Relaxed structures from a DFT study of one H2 molecule in amorphous sp²-bonded BN

They can include metastable forms, forms that only their symmetry keeps from distorting, and reference structures, such as a clean host or a free molecule. Many lattices were held, and may come from another functional. Learned potentials proposed many of the starting structures, and made any amorphous part.

A cell of the film with one added H2 (66 B, 2 H and 66 N atoms), relaxed in r2SCAN+rVV10:
134
Lattice="10.9926 0.2315 -0.1493 0.2331 10.9581 -0.2662 -0.1488 -0.2657 10.8609" pbc="T T T"
N 10.7 7.452 -0.049
B 9.345 7.91 -0.001
B 8.084 1.867 0.149
N 8.099 7.147 0.147
B 8.894 10.51 0.304
B 0.135 5.815 0.417
N 3.789 8.853 0.647
B 3.025 3.281 0.709
N 7.782 4.632 0.748
B 5.204 8.612 0.669
B 3.028 0.863 0.795
N 3.879 2.088 0.818
B 8.005 6.044 1.084
N 7.854 2.194 1.51
N 3.267 4.384 1.591
B 6.722 10.504 1.619
N 8.173 10.719 1.588
B 5.019 2.031 1.73
N 0.87 5.59 1.667
N 6.11 9.137 1.729
B 3.123 9.608 1.695
B 7.891 3.585 1.805
B 2.338 5.482 1.825
N 5.556 0.655 1.946
N 3.115 0.069 1.997
H 0.212 1.911 2.107
H 0.23 2.657 2.061
N 2.881 6.668 2.415
B 8.11 1.122 2.459
B 4.464 4.309 2.456
N 8.365 6.29 2.476
B 4.298 0.488 2.729
N 2.276 9.056 2.68
N 5.127 3.039 2.786
B 1.941 7.692 2.804
B 4.226 6.728 2.885
B 9.092 5.128 2.997
N 4.963 5.51 3.013
B 0.316 6.069 3.015
B 6.11 8.516 3.023
N 8.451 3.866 3.088
N 10.417 5.324 3.455
N 4.822 7.919 3.46
B 7.607 6.856 3.554
N 0.802 7.285 3.618
N 8.535 1.437 3.815
B 9 2.831 3.921
N 7.316 8.304 3.854
B 2.263 9.713 3.965
N 4.431 1.099 4.05
B 5.081 2.405 4.156
B 5.54 5.559 4.364
N 3.626 9.954 4.492
N 6.876 5.919 4.559
B 4.18 8.55 4.589
N 1.025 9.577 4.718
B 10.426 4.691 4.758
B 0.545 8.21 4.758
B 4.392 0.004 4.947
N 10.02 3.266 4.864
B 8.919 0.699 5.049
B 7.69 8.215 5.259
N 10.331 0.881 5.505
N 5.39 2.982 5.485
N 4.578 5.357 5.494
N 8.642 7.104 5.52
B 0.663 10.677 5.637
B 10.705 2.287 5.672
B 7.768 5.92 5.66
N 5.681 10.866 5.698
B 10.014 6.934 5.788
N 4.063 7.859 5.822
N 10.462 5.534 5.907
N 10.973 8.023 5.888
B 6.972 10.286 5.861
N 8.057 0.026 6.016
B 4.537 4.044 6.054
B 3.89 6.426 6.153
N 7.063 8.901 6.359
N 0.781 2.454 6.737
N 8.108 5.015 6.707
B 5.825 2.352 6.768
B 9.538 4.854 6.818
N 1.387 0.021 6.935
B 4.415 8.68 6.959
B 8.812 10.939 7.144
B 4.594 0.168 7.173
N 3.688 3.752 7.228
B 2.487 9.902 7.181
N 2.971 6.158 7.269
B 0.588 8.085 7.305
N 3.937 10.045 7.282
B 1.537 1.379 7.354
N 1.968 8.57 7.419
N 4.779 1.555 7.537
N 6.965 2.846 7.559
B 0.56 3.618 7.624
B 6.657 8.251 7.644
B 2.762 4.763 7.698
B 3.64 2.396 7.806
B 7.633 4.14 7.754
N 10.158 4.068 7.823
N 5.279 7.987 7.913
N 9.105 9.709 7.872
B 2.677 7.414 8.006
N 8.746 1.122 8.297
N 2.482 1.73 8.409
N 1.534 4.36 8.41
B 10.431 9.617 8.448
N 10.897 8.184 8.477
B 7.702 2.075 8.59
N 7.503 7.968 8.772
B 8.538 8.911 8.957
N 11.014 10.772 9.048
N 8.205 4.559 9.097
B 9.702 4.569 9.093
B 4.743 7.665 9.212
N 3.293 7.57 9.311
B 9.493 0.542 9.46
B 2.092 1.698 9.775
B 1.127 4.001 9.779
N 7.471 2.454 9.973
B 0.325 7.914 10.042
B 1.213 10.297 10.035
N 10.774 4.748 10.102
B 7 7.441 10.077
B 7.674 3.856 10.253
N 5.597 7.633 10.378
B 2.762 8.322 10.424
N 1.388 8.883 10.449
N 9.007 9.036 10.388
N 1.924 3.001 10.501
N 1.911 0.444 10.585
N 8.82 0.509 10.715

A cell of the film with one added H2 (66 B, 2 H and 66 N atoms), relaxed in r2SCAN+rVV10:
134
Lattice="10.9926 0.2315 -0.1493 0.2331 10.9581 -0.2662 -0.1488 -0.2657 10.8609" pbc="T T T"
N 10.685 7.419 -0.053
B 9.331 7.878 -0.005
B 8.076 1.835 0.144
N 8.085 7.115 0.143
B 8.883 10.478 0.301
B 0.121 5.782 0.413
N 3.775 8.814 0.644
B 3.009 3.246 0.709
N 7.768 4.601 0.745
B 5.191 8.578 0.664
B 3.016 0.826 0.791
N 3.863 2.054 0.82
B 7.989 6.013 1.08
N 7.843 2.163 1.505
N 3.254 4.352 1.586
B 6.708 10.472 1.617
N 8.159 10.688 1.584
B 5.004 1.998 1.73
N 0.855 5.557 1.664
N 6.096 9.104 1.724
B 3.11 9.571 1.692
B 7.875 3.554 1.802
B 2.323 5.45 1.822
N 3.104 0.031 1.992
N 5.542 0.623 1.95
H 0.503 2.672 2.296
H 0.595 1.935 2.399
N 2.865 6.635 2.413
B 8.096 1.09 2.455
B 4.45 4.277 2.452
N 8.346 6.259 2.473
B 4.281 0.456 2.729
N 2.262 9.022 2.677
N 5.114 3.009 2.783
B 1.925 7.658 2.802
B 4.211 6.697 2.882
B 9.074 5.098 2.993
N 4.949 5.48 3.008
B 0.299 6.037 3.011
B 6.094 8.485 3.019
N 8.432 3.835 3.085
N 10.399 5.292 3.449
N 4.806 7.888 3.455
B 7.59 6.826 3.552
N 0.785 7.252 3.614
N 8.52 1.405 3.812
B 8.983 2.8 3.918
N 7.299 8.274 3.851
N 4.407 1.073 4.048
B 2.247 9.681 3.96
B 5.065 2.376 4.154
B 5.525 5.527 4.36
N 3.61 9.922 4.488
N 6.859 5.889 4.556
B 4.164 8.518 4.584
N 1.009 9.546 4.713
B 10.409 4.66 4.753
B 0.529 8.179 4.754
B 4.374 -0.026 4.942
N 10.004 3.235 4.861
B 8.905 0.668 5.046
B 7.675 8.186 5.255
N 10.317 0.851 5.502
N 5.378 2.951 5.483
N 4.563 5.324 5.49
N 8.627 7.073 5.515
B 0.649 10.645 5.633
B 10.69 2.256 5.669
B 7.753 5.89 5.657
N 5.666 10.833 5.689
N 8.275 10.955 5.747
B 9.999 6.903 5.783
N 4.048 7.826 5.817
N 10.447 5.504 5.901
N 10.958 7.992 5.884
B 6.957 10.256 5.856
B 4.523 4.011 6.051
B 3.875 6.393 6.148
N 7.05 8.871 6.356
N 0.767 2.423 6.733
N 8.093 4.985 6.703
B 5.813 2.321 6.765
B 9.524 4.824 6.813
N 1.373 -0.011 6.931
B 4.401 8.648 6.954
B 8.8 10.907 7.14
B 4.581 0.136 7.167
N 3.675 3.718 7.224
B 2.473 9.869 7.176
N 2.957 6.125 7.264
B 0.574 8.053 7.301
N 3.924 10.012 7.277
B 1.523 1.348 7.35
N 1.954 8.538 7.415
N 4.767 1.522 7.533
N 6.954 2.814 7.556
B 0.546 3.587 7.621
B 6.644 8.22 7.64
B 2.749 4.73 7.694
B 3.627 2.362 7.803
N 10.145 4.039 7.818
B 7.62 4.11 7.751
N 5.266 7.955 7.907
N 9.092 9.676 7.867
B 2.663 7.381 8.002
N 8.736 1.09 8.293
N 2.469 1.696 8.405
N 1.521 4.326 8.407
B 10.419 9.583 8.443
N 10.883 8.149 8.473
B 7.692 2.044 8.586
N 7.49 7.935 8.768
B 8.525 8.879 8.953
N 11.003 10.737 9.043
N 8.192 4.529 9.093
B 9.689 4.539 9.089
B 4.73 7.633 9.207
N 3.28 7.537 9.306
B 9.483 0.508 9.455
B 2.079 1.663 9.771
B 1.114 3.967 9.776
N 7.465 2.422 9.968
B 0.311 7.879 10.038
B 1.202 10.261 10.03
N 10.761 4.715 10.098
B 6.987 7.41 10.072
B 7.662 3.826 10.249
N 5.584 7.602 10.373
B 2.749 8.285 10.42
N 1.375 8.847 10.445
N 8.994 9.004 10.384
N 1.909 2.965 10.498
N 1.901 0.408 10.58
N 8.811 0.477 10.712

A cell of the film with one added H2 (66 B, 2 H and 66 N atoms), relaxed in r2SCAN+rVV10:
134
Lattice="10.9926 0.2315 -0.1493 0.2331 10.9581 -0.2662 -0.1488 -0.2657 10.8609" pbc="T T T"
N 8.997 0.795 -0.051
N 8.185 7.287 0.135
B 0.251 8.512 0.125
B 8.073 1.884 0.189
N 9.866 9.358 0.249
N 10.802 7.355 0.251
B 9.478 7.952 0.3
B 0.195 5.718 0.483
B 5.291 8.671 0.578
N 3.852 8.848 0.616
B 9.146 10.573 0.553
B 3.07 3.236 0.665
N 7.744 4.715 0.728
B 3.064 0.837 0.805
N 3.923 2.044 0.786
B 8.018 6.139 1.037
N 7.766 2.259 1.519
N 3.322 4.32 1.558
B 6.752 10.502 1.648
N 0.929 5.374 1.707
N 6.137 9.137 1.706
B 3.179 9.578 1.688
N 8.17 10.779 1.661
B 5.003 1.984 1.78
B 7.827 3.663 1.79
B 2.384 5.4 1.79
N 3.169 0.052 2.033
N 5.577 0.645 2.025
N 2.906 6.633 2.291
N 8.379 6.33 2.443
B 7.98 1.199 2.49
B 4.442 4.238 2.501
N 2.27 9.014 2.612
B 1.96 7.643 2.701
B 4.346 0.425 2.821
B 4.226 6.686 2.831
N 5.029 2.946 2.88
B 9.08 5.157 2.97
N 4.921 5.453 3.048
B 0.365 5.972 2.984
B 6.091 8.498 2.988
N 8.384 3.926 3.075
N 10.402 5.3 3.445
N 4.804 7.884 3.419
B 7.581 6.838 3.517
N 0.823 7.232 3.5
N 8.355 1.518 3.846
N 7.308 8.287 3.797
B 8.885 2.875 3.917
B 2.184 9.675 3.897
N 4.542 0.948 4.203
B 5.075 2.329 4.253
B 5.507 5.562 4.388
N 6.851 5.907 4.532
N 3.518 9.878 4.464
B 0.516 8.167 4.62
B 4.131 8.475 4.564
N 0.914 9.573 4.607
B 10.401 4.634 4.728
N 9.945 3.239 4.829
B 4.523 10.809 4.801
B 8.729 0.763 5.056
B 7.774 8.191 5.155
N 8.66 7.029 5.429
N 10.16 0.853 5.49
N 5.386 2.999 5.524
N 4.578 5.398 5.545
B 10.596 2.252 5.648
B 7.749 5.888 5.626
B 0.508 10.636 5.576
B 10.032 6.829 5.652
N 10.973 7.913 5.708
N 4.075 7.905 5.85
N 10.453 5.447 5.891
B 6.884 10.237 5.903
N 7.789 0.217 6.045
N 5.419 10.364 5.953
B 4.511 4.076 6.068
B 3.912 6.491 6.229
N 7.248 8.894 6.261
N 0.69 2.422 6.695
N 8.078 5.004 6.699
B 5.796 2.39 6.82
B 9.507 4.816 6.813
B 4.549 8.996 6.808
N 1.195 -0.024 6.912
N 3.624 3.763 7.199
B 0.427 8.007 7.181
B 2.283 9.873 7.203
B 4.384 0.178 7.277
B 1.417 1.335 7.317
N 2.988 6.195 7.338
B 8.507 0.057 7.366
N 1.777 8.531 7.434
N 3.682 10.125 7.38
N 4.714 1.556 7.487
N 9.252 9.764 7.55
N 6.922 2.864 7.623
B 0.512 3.596 7.596
B 6.814 8.362 7.576
B 3.551 2.401 7.741
B 2.72 4.794 7.693
N 10.117 4.039 7.833
B 7.605 4.163 7.779
N 5.429 8.358 7.834
B 2.649 7.501 8
B 9.084 8.412 8.066
N 10.554 8.124 8.226
N 2.397 1.703 8.347
B 10.455 9.65 8.346
N 8.665 1.076 8.374
N 1.489 4.344 8.374
B 7.663 2.078 8.645
N 7.774 7.968 8.593
N 8.186 4.596 9.102
B 9.69 4.568 9.105
B 4.857 7.965 9.089
N 10.973 10.748 9.096
N 3.392 7.838 9.204
B 9.471 0.535 9.527
H 6.416 10.505 9.464
B 2.076 1.674 9.741
B 1.119 3.983 9.753
H 5.754 0.145 9.875
B 7.207 7.589 9.936
N 7.486 2.483 10.01
N 10.771 4.723 10.105
B 1.182 10.302 10.094
N 5.767 7.855 10.222
B 7.657 3.898 10.258
B 2.784 8.375 10.398
N 1.954 2.983 10.459
N 1.916 0.428 10.589
N 1.354 8.899 10.572

A cell of the film with one added H2 (66 B, 2 H and 66 N atoms), relaxed in r2SCAN+rVV10:
134
Lattice="10.9926 0.2315 -0.1493 0.2331 10.9581 -0.2662 -0.1488 -0.2657 10.8609" pbc="T T T"
N 10.691 7.449 -0.051
B 9.337 7.907 -0.006
B 8.076 1.863 0.141
N 8.091 7.144 0.141
B 8.887 10.507 0.297
B 0.128 5.812 0.413
N 3.781 8.854 0.642
B 3.021 3.282 0.696
N 7.772 4.628 0.741
B 5.196 8.612 0.665
B 3.018 0.862 0.792
N 3.869 2.087 0.809
B 7.996 6.04 1.077
N 7.849 2.191 1.503
N 3.273 4.391 1.568
B 6.715 10.503 1.611
N 8.166 10.716 1.581
B 5.011 2.029 1.719
N 0.87 5.589 1.66
N 6.102 9.136 1.726
B 3.115 9.608 1.692
B 7.883 3.582 1.798
B 2.339 5.486 1.81
N 5.549 0.654 1.933
N 3.107 0.069 1.996
B 4.462 4.309 2.444
N 2.879 6.668 2.406
B 8.104 1.118 2.452
N 8.355 6.286 2.469
B 4.295 0.485 2.722
N 2.27 9.054 2.677
N 5.118 3.037 2.777
B 1.937 7.689 2.8
B 4.222 6.727 2.882
B 9.085 5.126 2.989
N 4.956 5.508 3.011
B 0.314 6.064 3.009
B 6.104 8.515 3.02
N 8.445 3.862 3.08
N 10.409 5.322 3.446
B 7.6 6.853 3.548
N 4.817 7.917 3.458
N 0.801 7.278 3.615
N 8.529 1.432 3.808
N 7.311 8.301 3.849
B 8.994 2.827 3.913
H 2.095 3.448 3.874
N 4.435 1.092 4.042
B 2.256 9.71 3.961
B 5.077 2.403 4.148
B 5.535 5.556 4.362
N 3.618 9.952 4.49
H 2.102 3.36 4.618
N 6.871 5.916 4.553
B 4.173 8.548 4.586
B 10.422 4.686 4.747
N 1.018 9.571 4.715
B 0.542 8.203 4.755
B 4.388 0 4.941
N 10.017 3.26 4.854
B 8.911 0.693 5.042
B 7.686 8.211 5.255
N 10.322 0.876 5.501
N 5.38 2.978 5.478
N 4.578 5.355 5.496
N 8.637 7.099 5.516
B 0.655 10.671 5.634
B 10.694 2.281 5.669
B 7.763 5.917 5.654
N 5.673 10.86 5.695
N 8.282 10.979 5.743
B 10.009 6.927 5.782
N 4.054 7.856 5.819
N 10.455 5.526 5.898
N 10.969 8.015 5.884
B 6.964 10.28 5.857
B 4.529 4.04 6.048
B 3.885 6.423 6.152
N 7.056 8.895 6.354
N 0.767 2.447 6.74
N 8.101 5.009 6.698
B 5.815 2.348 6.761
B 9.53 4.848 6.811
N 1.378 0.016 6.932
B 4.406 8.677 6.956
B 8.805 10.933 7.136
B 4.586 0.164 7.17
N 3.674 3.745 7.218
B 2.479 9.897 7.178
N 2.964 6.153 7.267
B 0.581 8.079 7.301
N 3.929 10.041 7.28
B 1.526 1.373 7.355
N 1.961 8.566 7.417
N 4.769 1.551 7.531
N 6.956 2.841 7.552
B 0.549 3.614 7.624
B 6.649 8.246 7.639
B 7.624 4.136 7.747
B 2.752 4.758 7.693
B 3.629 2.39 7.8
N 10.148 4.065 7.82
N 5.271 7.984 7.909
N 9.098 9.703 7.864
B 2.67 7.409 8.004
N 8.736 1.117 8.29
N 2.472 1.725 8.408
N 1.524 4.356 8.406
B 10.424 9.611 8.442
N 10.89 8.178 8.473
B 7.693 2.07 8.583
N 7.495 7.964 8.767
B 8.531 8.906 8.95
N 11.006 10.767 9.042
N 8.193 4.557 9.089
B 9.69 4.569 9.088
B 4.736 7.663 9.209
N 3.285 7.567 9.309
B 9.485 0.537 9.452
B 2.079 1.694 9.773
B 1.114 3.999 9.776
N 7.463 2.45 9.965
B 0.316 7.91 10.039
B 1.203 10.293 10.032
N 10.762 4.747 10.097
B 6.992 7.439 10.072
B 7.663 3.853 10.246
N 5.59 7.633 10.375
B 2.754 8.32 10.421
N 1.379 8.88 10.446
N 8.999 9.032 10.382
N 1.908 2.997 10.499
N 1.898 0.442 10.584
N 8.813 0.506 10.708

A cell of the film with one added H2 (66 B, 2 H and 66 N atoms), relaxed in r2SCAN+rVV10:
134
Lattice="10.9926 0.2315 -0.1493 0.2331 10.9581 -0.2662 -0.1488 -0.2657 10.8609" pbc="T T T"
N 8.925 0.788 -0.133
N 10.679 7.457 -0.075
B 9.325 7.916 -0.018
N 8.076 7.147 0.119
B 8.009 1.857 0.153
B 11.097 6.046 0.241
B 8.867 10.519 0.319
N 3.759 8.872 0.648
B 2.999 3.291 0.695
N 7.744 4.625 0.727
B 5.168 8.615 0.676
B 2.996 0.879 0.795
N 3.852 2.097 0.808
B 7.973 6.039 1.059
N 7.793 2.194 1.514
N 3.24 4.392 1.576
N 0.842 5.599 1.641
B 6.685 10.504 1.622
N 8.135 10.721 1.596
B 4.987 2.033 1.724
N 6.085 9.133 1.73
B 3.082 9.623 1.693
B 7.848 3.586 1.796
B 2.31 5.491 1.805
N 5.513 0.651 1.947
N 3.067 0.085 1.999
B 4.431 4.312 2.445
N 2.852 6.675 2.397
B 8.065 1.125 2.463
N 8.325 6.286 2.454
B 4.254 0.492 2.728
N 2.244 9.061 2.681
N 5.091 3.041 2.779
B 1.912 7.695 2.798
B 4.195 6.731 2.874
B 9.064 5.129 2.975
N 4.929 5.513 3.003
B 0.289 6.07 2.994
B 6.084 8.511 3.023
N 8.426 3.865 3.071
N 10.387 5.328 3.432
B 7.57 6.844 3.541
N 4.792 7.919 3.451
N 0.778 7.277 3.612
N 8.504 1.438 3.813
B 8.979 2.829 3.902
N 7.285 8.289 3.861
N 4.388 1.104 4.047
B 2.233 9.705 3.969
B 5.04 2.409 4.147
B 5.506 5.552 4.353
N 6.844 5.902 4.543
N 3.6 9.951 4.492
B 4.154 8.546 4.583
B 10.408 4.684 4.729
N 0.997 9.556 4.726
N 10.019 3.254 4.825
B 0.517 8.189 4.761
B 4.364 0.007 4.941
B 8.894 0.695 5.044
B 7.651 8.194 5.269
N 10.308 0.873 5.494
N 5.348 2.979 5.475
N 4.545 5.351 5.484
N 8.602 7.078 5.535
B 10.697 2.276 5.641
B 7.738 5.883 5.644
B 0.636 10.663 5.636
N 5.663 10.878 5.686
B 9.978 6.909 5.798
N 4.043 7.851 5.813
N 10.427 5.505 5.892
N 10.944 7.999 5.896
B 6.947 10.284 5.856
N 8.035 0.02 6.013
B 4.501 4.04 6.047
B 3.862 6.421 6.146
N 7.025 8.9 6.362
B 5.774 2.326 6.746
N 0.773 2.446 6.704
N 8.075 4.935 6.657
B 9.507 4.79 6.786
N 1.363 0.012 6.929
B 4.383 8.665 6.955
B 8.786 10.939 7.142
B 4.565 0.161 7.162
N 3.653 3.75 7.221
B 2.47 9.898 7.172
B 1.511 1.373 7.341
N 2.947 6.157 7.268
B 0.577 8.095 7.296
N 3.92 10.035 7.275
N 1.962 8.566 7.395
N 4.724 1.546 7.518
N 6.911 2.801 7.542
B 0.532 3.598 7.604
B 7.596 4.08 7.721
B 2.728 4.762 7.689
B 6.609 8.275 7.656
B 3.596 2.394 7.795
N 10.127 4.01 7.803
N 5.237 7.968 7.917
N 9.094 9.71 7.867
B 2.653 7.411 8.003
H 9.052 6.425 8.194
H 9.728 6.744 8.246
N 8.694 1.117 8.309
N 2.441 1.73 8.404
N 1.493 4.358 8.39
B 10.422 9.656 8.45
N 10.932 8.256 8.486
B 7.627 2.046 8.594
N 7.439 8.057 8.805
B 8.504 8.964 8.973
N 8.164 4.489 9.068
B 9.665 4.529 9.068
N 10.98 10.813 9.066
B 4.7 7.658 9.222
N 3.247 7.574 9.319
B 9.453 0.565 9.476
B 2.056 1.711 9.77
B 1.088 4.004 9.762
N 7.367 2.422 9.973
N 10.73 4.74 10.081
B 6.959 7.471 10.089
B 0.314 7.95 10.055
B 1.179 10.331 10.053
B 7.612 3.825 10.235
N 5.552 7.625 10.39
B 2.73 8.344 10.428
N 8.998 9.052 10.398
N 1.893 3.015 10.49
N 1.361 8.922 10.478
N 1.878 0.469 10.589

A cell of the film with one added H2 (66 B, 2 H and 66 N atoms), relaxed in r2SCAN+rVV10:
134
Lattice="10.9926 0.2315 -0.1493 0.2331 10.9581 -0.2662 -0.1488 -0.2657 10.8609" pbc="T T T"
N 10.733 7.482 -0.081
B 9.379 7.941 -0.032
B 8.121 1.898 0.119
N 8.133 7.178 0.119
B 8.929 10.54 0.273
B 0.17 5.845 0.386
B 5.237 8.643 0.638
N 3.821 8.879 0.616
B 3.055 3.307 0.681
N 7.828 4.662 0.72
B 3.062 0.889 0.763
N 3.912 2.115 0.785
B 8.044 6.074 1.056
N 7.892 2.224 1.48
N 3.295 4.407 1.565
N 0.903 5.623 1.635
B 6.756 10.533 1.587
N 8.207 10.749 1.557
B 5.052 2.058 1.696
N 6.142 9.167 1.7
B 3.155 9.635 1.663
B 7.929 3.616 1.776
B 2.369 5.508 1.797
N 5.59 0.684 1.911
N 3.15 0.096 1.966
B 8.144 1.151 2.429
B 4.497 4.334 2.424
N 8.404 6.32 2.448
N 2.914 6.694 2.385
N 2.306 9.083 2.647
B 4.333 0.514 2.696
N 5.161 3.066 2.753
B 1.973 7.718 2.773
B 4.26 6.755 2.853
B 9.13 5.157 2.967
N 5 5.538 2.974
B 0.35 6.097 2.984
B 6.143 8.545 2.992
N 8.485 3.895 3.06
N 10.455 5.349 3.423
N 4.855 7.946 3.428
B 7.644 6.885 3.525
N 0.836 7.312 3.588
N 8.567 1.465 3.785
N 7.349 8.333 3.823
B 9.033 2.859 3.892
B 2.291 9.74 3.931
N 4.468 1.123 4.017
B 5.118 2.43 4.122
B 5.574 5.587 4.328
N 6.909 5.946 4.526
N 3.654 9.98 4.46
B 4.211 8.577 4.556
B 10.463 4.717 4.726
B 0.577 8.237 4.727
N 1.054 9.604 4.686
N 10.058 3.291 4.831
B 4.423 0.027 4.913
B 8.949 0.727 5.02
B 7.726 8.242 5.227
N 5.429 3.01 5.449
N 10.361 0.907 5.478
N 4.611 5.383 5.456
N 8.677 7.128 5.482
B 10.737 2.311 5.643
B 7.802 5.946 5.627
B 0.693 10.702 5.607
N 5.709 10.879 5.664
B 10.048 6.959 5.754
N 4.097 7.885 5.79
B 7.004 10.311 5.83
N 10.496 5.56 5.875
N 11.005 8.05 5.857
N 8.085 0.058 5.987
B 4.566 4.068 6.011
B 3.925 6.452 6.119
N 7.103 8.927 6.329
B 5.859 2.385 6.736
N 0.813 2.478 6.709
N 8.142 5.044 6.676
B 9.572 4.881 6.787
N 1.418 0.045 6.905
B 4.449 8.708 6.926
B 4.626 0.192 7.138
B 2.518 9.926 7.15
N 3.711 3.771 7.176
N 3.009 6.182 7.237
B 1.568 1.403 7.325
B 0.62 8.111 7.273
N 3.968 10.072 7.252
B 8.609 0.011 7.38
N 2.001 8.594 7.386
N 4.813 1.58 7.499
N 6.994 2.881 7.534
B 0.594 3.643 7.594
B 6.694 8.278 7.612
B 7.666 4.174 7.727
B 2.795 4.786 7.659
B 3.669 2.419 7.763
N 10.193 4.095 7.792
N 9.137 9.739 7.841
N 5.315 8.018 7.88
B 2.713 7.438 7.973
N 8.776 1.153 8.267
N 2.516 1.754 8.377
N 1.57 4.385 8.377
N 10.929 8.213 8.445
B 10.464 9.647 8.415
B 7.734 2.107 8.562
N 7.539 7.995 8.742
B 8.573 8.94 8.926
N 11.047 10.801 9.015
N 8.241 4.593 9.067
B 9.739 4.601 9.062
B 4.779 7.699 9.18
N 3.329 7.6 9.278
B 9.526 0.571 9.428
B 2.127 1.724 9.743
B 1.162 4.03 9.748
H 5.032 4.274 9.731
N 7.51 2.487 9.944
H 4.986 4.952 10.047
B 7.036 7.472 10.047
B 0.357 7.942 10.009
B 1.247 10.325 10.002
N 10.811 4.781 10.068
B 7.715 3.889 10.225
N 5.632 7.667 10.347
B 2.796 8.35 10.391
N 1.422 8.911 10.415
N 9.041 9.066 10.357
N 1.954 3.026 10.471
N 1.945 0.471 10.553
N 8.856 0.54 10.685

A cell of the film (66 B and 66 N atoms), relaxed in r2SCAN+rVV10:
132
Lattice="10.9926 0.2315 -0.1493 0.2331 10.9581 -0.2662 -0.1488 -0.2657 10.8609" pbc="T T T"
N 8.979 0.783 -0.057
N 8.185 7.286 0.134
B 0.251 8.511 0.127
B 8.059 1.876 0.186
N 10.802 7.353 0.25
B 9.478 7.95 0.301
N 9.866 9.355 0.255
B 0.195 5.718 0.483
B 5.29 8.677 0.582
N 3.85 8.849 0.619
B 9.14 10.567 0.555
B 3.066 3.238 0.666
N 7.743 4.711 0.725
B 3.059 0.838 0.804
N 3.916 2.045 0.785
B 8.017 6.136 1.034
N 7.769 2.256 1.518
N 3.322 4.321 1.559
B 6.752 10.502 1.649
N 0.93 5.376 1.707
N 6.134 9.139 1.714
B 3.176 9.578 1.69
N 8.171 10.776 1.667
B 5 1.985 1.773
B 7.829 3.659 1.788
B 2.385 5.402 1.791
N 3.164 0.053 2.033
N 5.573 0.644 2.008
N 2.907 6.634 2.294
N 8.377 6.327 2.44
B 7.984 1.198 2.49
B 4.443 4.237 2.5
N 2.269 9.014 2.615
B 1.961 7.643 2.704
B 4.346 0.423 2.812
B 4.227 6.684 2.835
N 5.03 2.944 2.875
B 9.08 5.156 2.967
B 0.365 5.972 2.984
B 6.091 8.497 2.994
N 8.385 3.924 3.074
N 4.921 5.451 3.051
N 10.401 5.3 3.443
N 4.805 7.882 3.425
B 7.582 6.835 3.516
N 0.823 7.232 3.502
N 8.358 1.517 3.845
N 7.31 8.284 3.797
B 8.887 2.875 3.915
B 2.184 9.675 3.9
N 4.551 0.941 4.194
B 5.077 2.325 4.247
B 5.51 5.561 4.389
N 6.855 5.905 4.531
N 3.517 9.877 4.468
B 0.517 8.166 4.622
B 4.133 8.475 4.569
N 0.913 9.573 4.609
B 10.401 4.634 4.727
N 9.947 3.24 4.829
B 4.525 10.807 4.797
B 8.731 0.763 5.055
B 7.775 8.19 5.156
N 8.662 7.029 5.432
N 10.161 0.855 5.49
N 5.381 2.995 5.521
N 4.583 5.399 5.549
B 10.597 2.253 5.648
B 7.751 5.887 5.627
B 0.507 10.636 5.578
B 10.034 6.828 5.654
N 10.976 7.911 5.71
N 10.455 5.446 5.891
N 4.081 7.907 5.856
B 6.885 10.238 5.9
N 7.791 0.215 6.039
N 5.419 10.368 5.952
B 4.51 4.075 6.067
B 3.919 6.492 6.234
N 7.247 8.895 6.259
N 0.692 2.424 6.694
N 8.08 5.004 6.699
B 5.794 2.39 6.817
B 9.509 4.815 6.812
B 4.551 9.002 6.81
N 1.194 -0.023 6.914
N 3.624 3.763 7.2
B 0.43 8.006 7.183
B 2.284 9.875 7.203
B 4.386 0.181 7.278
B 1.418 1.337 7.318
N 2.994 6.196 7.343
B 8.507 0.054 7.36
N 1.78 8.532 7.435
N 3.682 10.129 7.379
N 4.716 1.558 7.491
N 9.257 9.762 7.54
N 6.922 2.863 7.617
B 0.515 3.599 7.595
B 6.818 8.371 7.578
B 3.551 2.402 7.744
B 2.723 4.796 7.695
N 10.119 4.039 7.833
B 7.606 4.16 7.777
N 5.434 8.377 7.84
B 2.654 7.505 8.002
B 9.087 8.411 8.063
N 10.557 8.124 8.228
N 2.397 1.705 8.348
B 10.456 9.65 8.343
N 8.655 1.07 8.372
N 1.49 4.346 8.374
B 7.654 2.073 8.642
N 7.778 7.971 8.593
N 8.186 4.586 9.101
B 9.689 4.564 9.106
B 4.861 7.983 9.093
N 10.966 10.748 9.098
N 3.397 7.847 9.205
B 9.46 0.527 9.526
B 2.073 1.675 9.741
B 1.118 3.985 9.753
B 7.21 7.598 9.937
N 7.471 2.475 10.008
N 10.77 4.722 10.106
B 1.177 10.303 10.095
N 5.771 7.873 10.225
B 7.651 3.892 10.256
B 2.784 8.379 10.399
N 1.951 2.985 10.459
N 1.909 0.43 10.59
N 1.353 8.901 10.573
